Relaxed crystal structures

NaGdF4 (P1), relaxed in r2SCAN:
{"group": "P1", "cell": {"a": 6.015, "b": 6.991, "c": 6.998, "alpha": 61.99, "beta": 64.62, "gamma": 64.59}, "sites": [["Na", "1a", 0, 0, 0], ["Na", "1a", 0.0005, 0.4789, 0.4882], ["Na", "1a", 0.6654, 0.4237, 0.2277], ["Gd", "1a", 0.3331, 0.4956, 0.8228], ["Gd", "1a", 0.338, 0.9963, 0.3173], ["Gd", "1a", 0.6711, 0.9179, 0.7285], ["F", "1a", 0.0912, 0.2401, 0.0645], ["F", "1a", 0.0899, 0.7321, 0.5514], ["F", "1a", 0.3123, 0.8838, 0.7029], ["F", "1a", 0.3156, 0.3777, 0.2013], ["F", "1a", 0.3757, 0.2755, 0.6354], ["F", "1a", 0.3848, 0.8167, 0.09], ["F", "1a", 0.5904, 0.623, 0.4495], ["F", "1a", 0.6122, 0.127, 0.9437], ["F", "1a", 0.6977, 0.5402, 0.8212], ["F", "1a", 0.7, 0.0045, 0.3527], ["F", "1a", 0.9283, 0.7038, 0.976], ["F", "1a", 0.9308, 0.1608, 0.5162]]}

NaGdCl4 (P-1), relaxed in r2SCAN:
{"group": "P-1", "cell": {"a": 6.632, "b": 6.77, "c": 6.997, "alpha": 89.47, "beta": 87.98, "gamma": 79.32}, "sites": [["Na", "2i", 0.2252, 0.19, 0.041], ["Gd", "2i", 0.2117, 0.7006, 0.4446], ["Cl", "2i", 0.052, 0.4966, 0.7464], ["Cl", "2i", 0.0858, -0.0042, 0.7154], ["Cl", "2i", 0.4004, 0.7919, 0.1319], ["Cl", "2i", 0.4296, 0.3108, 0.3784]]}

KNa2GdBr6 (R3), relaxed in r2SCAN:
{"group": "R3", "cell": {"a": 7.563, "c": 20.279}, "sites": [["K", "3a", 0, 0, 0], ["Na", "3a", 0, 0, 0.2819], ["Na", "3a", 0, 0, 0.482], ["Gd", "3a", 0, 0, 0.793], ["Br", "9b", 0.0058, 0.4068, 0.0487], ["Br", "9b", 0.0147, 0.7047, 0.8768]]}

KNa2GdBr6 (P21), relaxed in r2SCAN:
{"group": "P2_1", "cell": {"a": 7.354, "b": 7.927, "c": 10.89, "beta": 90.84}, "sites": [["Gd", "2a", 0.7478, 0, 0.7427], ["Na", "2a", 0.7554, 0.0029, 0.2554], ["K", "2a", 0.2889, 0.9114, -0.0019], ["Na", "2a", 0.2285, 0.0863, 0.5126], ["Br", "2a", 0.8646, 0.0288, 0.9911], ["Br", "2a", 0.6069, 0.9405, 0.503], ["Br", "2a", 0.434, 0.1861, 0.8017], ["Br", "2a", 0.0648, 0.8219, 0.679], ["Br", "2a", 0.9197, 0.3062, 0.675], ["Br", "2a", 0.5723, 0.6971, 0.8083]]}

NaGdHgF6 (P3), relaxed in r2SCAN:
{"group": "P3", "cell": {"a": 6.024, "c": 3.622}, "sites": [["Na", "1a", 0, 0, 0], ["Gd", "1b", "1/3", "2/3", 0.3232], ["Hg", "1c", "2/3", "1/3", 0.8115], ["F", "3d", 0.0928, 0.4004, 0.8211], ["F", "3d", 0.373, 0.3034, 0.3149]]}

Cs2NaGdBr6 (Fm-3m), relaxed in r2SCAN:
{"group": "Fm-3m", "cell": {"a": 11.391}, "sites": [["Gd", "4a", 0, 0, 0], ["Na", "4b", 0.5, 0.5, 0.5], ["Cs", "8c", 0.25, 0.25, 0.25], ["Br", "24e", 0.2466, 0, 0]]}
